Relaxed crystal structures

Sr2U2O7 (Pm), relaxed in r2SCAN+U:
{"group": "Pm", "cell": {"a": 6.633, "b": 4.024, "c": 6.971, "beta": 110.31}, "sites": [["Sr", "1a", 0, 0, 0], ["Sr", "1b", 0.0104, 0.5, 0.5], ["U", "1a", 0.4896, 0, 0.5088], ["U", "1b", 0.5001, 0.5, 0.9837], ["O", "1a", 0.1606, 0, 0.393], ["O", "1a", 0.4591, 0, 0.181], ["O", "1a", 0.5501, 0, 0.8489], ["O", "1a", 0.8175, 0, 0.6029], ["O", "1b", 0.1828, 0.5, 0.885], ["O", "1b", 0.4434, 0.5, 0.596], ["O", "1b", 0.816, 0.5, 0.1085]]}

Th2UO6 (P-3m1), relaxed in r2SCAN+U:
{"group": "P-3m1", "cell": {"a": 3.927, "c": 9.665}, "sites": [["U", "1a", 0, 0, 0], ["Th", "2d", "1/3", "2/3", 0.3311], ["O", "2c", 0, 0, 0.2464], ["O", "2d", "1/3", "2/3", 0.08], ["O", "2d", "1/3", "2/3", 0.584]]}

Ca3UO6 (P21/c), relaxed in r2SCAN+U:
{"group": "P2_1/n", "cell": {"a": 5.714, "b": 5.954, "c": 8.309, "beta": 90.81}, "sites": [["U", "2a", 0, 0, 0], ["Ca", "2d", 0, 0, 0.5], ["Ca", "4e", 0.5169, 0.946, 0.2408], ["O", "4e", 0.1305, 0.0708, 0.2323], ["O", "4e", 0.7039, 0.1788, 0.0556], ["O", "4e", 0.1776, 0.2855, 0.9168]]}

ScUO3 (Pnma), relaxed in r2SCAN+U:
{"group": "Pnma", "cell": {"a": 5.826, "b": 8.049, "c": 5.604}, "sites": [["U", "4c", 0.0559, 0.25, 0.9881], ["Sc", "4b", 0, 0, 0.5], ["O", "4c", 0.4653, 0.25, 0.1021], ["O", "8d", 0.3073, 0.0514, 0.691]]}

YSc2UO6 (Pmc21), relaxed in r2SCAN+U:
{"group": "Pmc2_1", "cell": {"a": 7.97, "b": 5.508, "c": 5.772}, "sites": [["U", "2a", 0, 0.7341, 0.056], ["Y", "2b", 0.5, 0.7658, 0.9341], ["Sc", "4c", 0.2569, 0.2521, -0.0045], ["O", "2a", 0, 0.8501, 0.4671], ["O", "2b", 0.5, 0.6192, 0.5563], ["O", "4c", 0.1995, 0.4344, 0.31], ["O", "4c", 0.3185, 0.0562, 0.6932]]}

Ca4UO5 (R-3m), relaxed in r2SCAN+U:
{"group": "R-3m", "cell": {"a": 3.377, "c": 43.034}, "sites": [["U", "3a", 0, 0, 0], ["Ca", "6c", 0, 0, 0.1989], ["Ca", "6c", 0, 0, 0.4034], ["O", "3b", 0, 0, 0.5], ["O", "6c", 0, 0, 0.1022], ["O", "6c", 0, 0, 0.295]]}

Lu2O3 (R-3c), no spin, relaxed in r2SCAN+U:
{"group": "R-3c", "cell": {"a": 5.632, "c": 14.846}, "sites": [["Lu", "12c", 0, 0, 0.3574], ["O", "18e", 0.2946, 0, 0.25]]}

Ca2UO4 (Pbam), relaxed in r2SCAN+U:
{"group": "Pbam", "cell": {"a": 5.829, "b": 9.904, "c": 3.541}, "sites": [["U", "2a", 0, 0, 0], ["Ca", "4h", 0.0609, 0.3224, 0.5], ["O", "4h", 0.2428, 0.0414, 0.5], ["O", "4g", 0.3474, 0.2979, 0]]}

LaSc2UO6 (Pmc21), relaxed in r2SCAN+U:
{"group": "Pmc2_1", "cell": {"a": 8.076, "b": 5.642, "c": 5.809}, "sites": [["U", "2a", 0, 0.7388, 0.054], ["La", "2b", 0.5, 0.7611, 0.9527], ["Sc", "4c", 0.2484, 0.2499, 0.0003], ["O", "2a", 0, 0.8514, 0.4674], ["O", "2b", 0.5, 0.6527, 0.5343], ["O", "4c", 0.1962, 0.4453, 0.3056], ["O", "4c", 0.2994, 0.0517, 0.7004]]}

GdSc2UO6 (Pmc21), relaxed in r2SCAN+U:
{"group": "Pmc2_1", "cell": {"a": 7.989, "b": 5.54, "c": 5.79}, "sites": [["U", "2a", 0, 0.7353, 0.056], ["Gd", "2b", 0.5, 0.7656, 0.9374], ["Sc", "4c", 0.2549, 0.2518, 0.9971], ["O", "2a", 0, 0.8506, 0.4673], ["O", "2b", 0.5, 0.6263, 0.5511], ["O", "4c", 0.1984, 0.4371, 0.3093], ["O", "4c", 0.3141, 0.055, 0.6957]]}

YSc2UO6 (Pmc21), relaxed in r2SCAN:
{"group": "Pmc2_1", "cell": {"a": 7.952, "b": 5.502, "c": 5.771}, "sites": [["U", "2a", 0, 0.7325, 0.056], ["Y", "2b", 0.5, 0.766, 0.9297], ["Sc", "4c", 0.2563, 0.2512, 0.9914], ["O", "2a", 0, 0.8556, 0.4619], ["O", "2b", 0.5, 0.6183, 0.5531], ["O", "4c", 0.1966, 0.4329, 0.3076], ["O", "4c", 0.3183, 0.0572, 0.6887]]}

YUO4 (I41/amd), relaxed in r2SCAN+U:
{"group": "I4_1/amd", "origin": 2, "cell": {"a": 5.355, "c": 10.634}, "sites": [["U", "4a", 0, 0.75, 0.125], ["Y", "4b", 0, 0.25, 0.375], ["O", "16f", 0.2387, 0, 0]]}
